Relaxed structures: In0.3125Al0.6875As0.6875Sb0.3125/InP0.8125Sb0.1875 on InAs(110)

Each layer is strained to the substrate's lattice, and an alloy is one quasirandom cell.

Bulk In0.3125Al0.6875As0.6875Sb0.3125, strained in its (110) plane (11 Al, 11 As, 5 In and 5 Sb atoms), relaxed in r2SCAN+rVV10:
32
Lattice="8.6069 0 0 0 12.172 0 0 0 8.289" pbc="T T T"
In 0.116 0.083 1.023
Al 4.186 0.129 1.017
As 6.428 4.569 0.955
Al 0.016 5.876 1.028
As 2.277 10.737 0.955
As 2.184 4.493 1.065
Al 4.295 5.952 1.115
Sb 6.352 10.743 1.131
In 6.417 2.938 3.039
As 4.155 1.478 3.115
As 0.133 1.645 3.113
Al 2.181 3.034 3.115
As 4.355 7.488 3.102
Sb 8.535 7.548 3.107
In 2.255 9.154 3.092
Al 6.309 9.078 3.206
Al 4.178 6.021 5.092
As 6.324 10.746 5.07
In 0.005 0.034 5.188
Al 4.271 0.055 5.195
As 2.199 4.483 5.152
Al 0.161 5.937 5.189
Sb 6.44 4.596 5.266
As 2.258 10.731 5.256
As 4.277 1.568 7.25
Al 2.19 3.068 7.249
In 6.436 9.133 7.156
As 0.013 1.734 7.251
Al 6.41 2.977 7.346
Sb 4.172 7.521 7.26
Sb 0.155 7.574 7.262
Al 2.206 9.287 7.264

Bulk InP0.8125Sb0.1875, strained in its (110) plane (InP0.8125Sb0.1875), relaxed in r2SCAN+rVV10:
{"group": "Pmm2", "cell": {"a": 8.412, "b": 8.607, "c": 12.172}, "sites": [["In", "2e", 0.2324, 0, 0.7423], ["In", "2e", 0.2466, 0, 0.2528], ["In", "2f", 0.2326, 0.5, 0.2429], ["In", "2f", 0.2351, 0.5, 0.7401], ["In", "2g", 0, 0.2478, 0.9958], ["In", "2g", 0, 0.2495, 0.4933], ["In", "2h", 0.5, 0.2354, 0.5074], ["In", "2h", 0.5, 0.25, 0.019], ["P", "1a", 0, 0, 0.3762], ["P", "1a", 0, 0, 0.8757], ["P", "1b", 0, 0.5, 0.3761], ["P", "1b", 0, 0.5, 0.875], ["P", "1c", 0.5, 0, 0.3758], ["P", "4i", 0.2404, 0.247, 0.1291], ["P", "4i", 0.2421, 0.2475, 0.6223], ["Sb", "1c", 0.5, 0, 0.876], ["Sb", "1d", 0.5, 0.5, 0.3758], ["Sb", "1d", 0.5, 0.5, 0.8762]]}

A superlattice of the two layers (22 Al, 22 As, 42 In, 26 P and 16 Sb atoms), relaxed in r2SCAN:
128
Lattice="8.6069 0 0 0 12.172 0 0 0 33.4023" pbc="T T T"
In 0.105 0.06 0.979
Al 4.183 0.14 1.017
As 6.436 4.742 1.038
Al 0.008 6.028 0.958
Al 4.303 6.103 1.041
Sb 6.338 10.713 1.125
As 2.279 10.753 1.06
As 2.175 4.694 1.155
As 0.128 1.704 3.039
As 4.161 1.545 3.094
In 6.419 3.028 3.053
Al 2.177 3.117 3.109
As 4.36 7.58 3.091
Sb 8.535 7.652 3.087
In 2.262 9.234 3.208
Al 6.305 9.165 3.267
Al 4.178 6.085 5.066
As 6.325 10.846 5.104
In 0.004 0.141 5.167
Al 4.273 0.152 5.203
As 2.196 4.544 5.161
Al 0.161 6.007 5.155
Sb 6.442 4.668 5.29
As 2.257 10.842 5.32
Sb 0.159 7.645 7.24
Sb 4.168 7.594 7.239
In 6.437 9.206 7.173
As 4.279 1.651 7.258
As 0.013 1.81 7.257
Al 2.188 3.144 7.265
Al 2.205 9.368 7.294
Al 6.413 3.052 7.367
In 0.113 0.151 9.32
Al 4.185 0.202 9.304
As 6.431 4.646 9.258
Al 0.018 5.952 9.303
As 2.278 10.805 9.276
As 2.183 4.573 9.36
Al 4.296 6.025 9.389
Sb 6.347 10.807 9.444
In 6.417 3.024 11.348
As 4.152 1.566 11.385
As 0.132 1.727 11.409
Al 2.178 3.12 11.413
As 4.359 7.536 11.388
Sb 8.537 7.602 11.397
In 2.259 9.204 11.399
Al 6.308 9.13 11.514
Al 4.275 0.126 13.44
Al 4.184 6.087 13.395
As 6.323 10.824 13.356
In 0.008 0.091 13.466
As 2.193 4.537 13.481
Al 0.152 5.998 13.49
As 2.265 10.804 13.536
Sb 6.443 4.649 13.605
As 4.299 1.6 15.481
Al 2.176 3.043 15.547
Sb 0.123 7.693 15.519
Sb 4.185 7.662 15.513
In 6.438 9.303 15.505
Al 2.176 9.376 15.549
As 0.009 1.678 15.606
Al 6.438 2.975 15.652
P 2.158 4.385 17.532
P 6.452 4.406 17.539
P 2.153 10.65 17.526
P 6.462 10.698 17.637
In 4.284 12.134 17.624
In 0.015 5.859 17.656
In 4.292 5.852 17.661
In 0.027 12.141 17.669
In 2.151 8.945 19.453
In 6.459 8.924 19.525
In 6.457 2.873 19.573
P 4.281 7.479 19.648
P 0.034 1.515 19.717
P 4.274 1.51 19.684
In 2.154 3 19.7
P 0.026 7.472 19.655
In 4.299 0.126 21.839
P 2.155 4.52 21.819
Sb 6.455 4.521 21.804
In 4.178 6.125 21.848
Sb 2.152 10.545 21.756
Sb 6.457 10.559 21.791
In 0.007 0.125 21.858
In 0.129 6.121 21.854
In 2.155 3.005 23.947
P 0.027 1.498 24.013
P 4.277 1.489 24.013
In 6.452 2.887 24.048
P 0.023 7.507 24.022
P 4.282 7.506 24.02
In 6.454 8.936 24.046
In 2.154 8.968 24.054
P 2.155 4.496 26.037
P 6.452 4.495 26.024
P 2.152 10.591 26.018
P 6.455 10.585 26.02
In 0.018 12.049 26.033
In 0.004 5.929 26.053
In 4.299 5.936 26.057
In 4.285 12.051 26.051
In 6.451 2.87 27.983
In 2.149 8.982 27.99
In 6.455 8.964 28.013
P 0.022 1.486 28.058
P 4.282 1.469 28.106
In 2.157 2.979 28.106
P 0.019 7.519 28.077
P 4.282 7.525 28.085
P 2.158 4.513 30.21
Sb 6.452 4.517 30.21
In 0.136 6.104 30.233
In 4.172 6.102 30.238
In 4.299 0.144 30.321
In 8.603 0.173 30.256
Sb 2.138 10.579 30.276
Sb 6.462 10.571 30.281
P 0.031 1.629 32.363
In 2.164 3.116 32.392
P 0.057 7.437 32.45
P 4.25 1.551 32.493
In 6.425 2.958 32.498
P 4.261 7.423 32.468
In 6.451 8.821 32.463
In 2.173 8.95 32.539
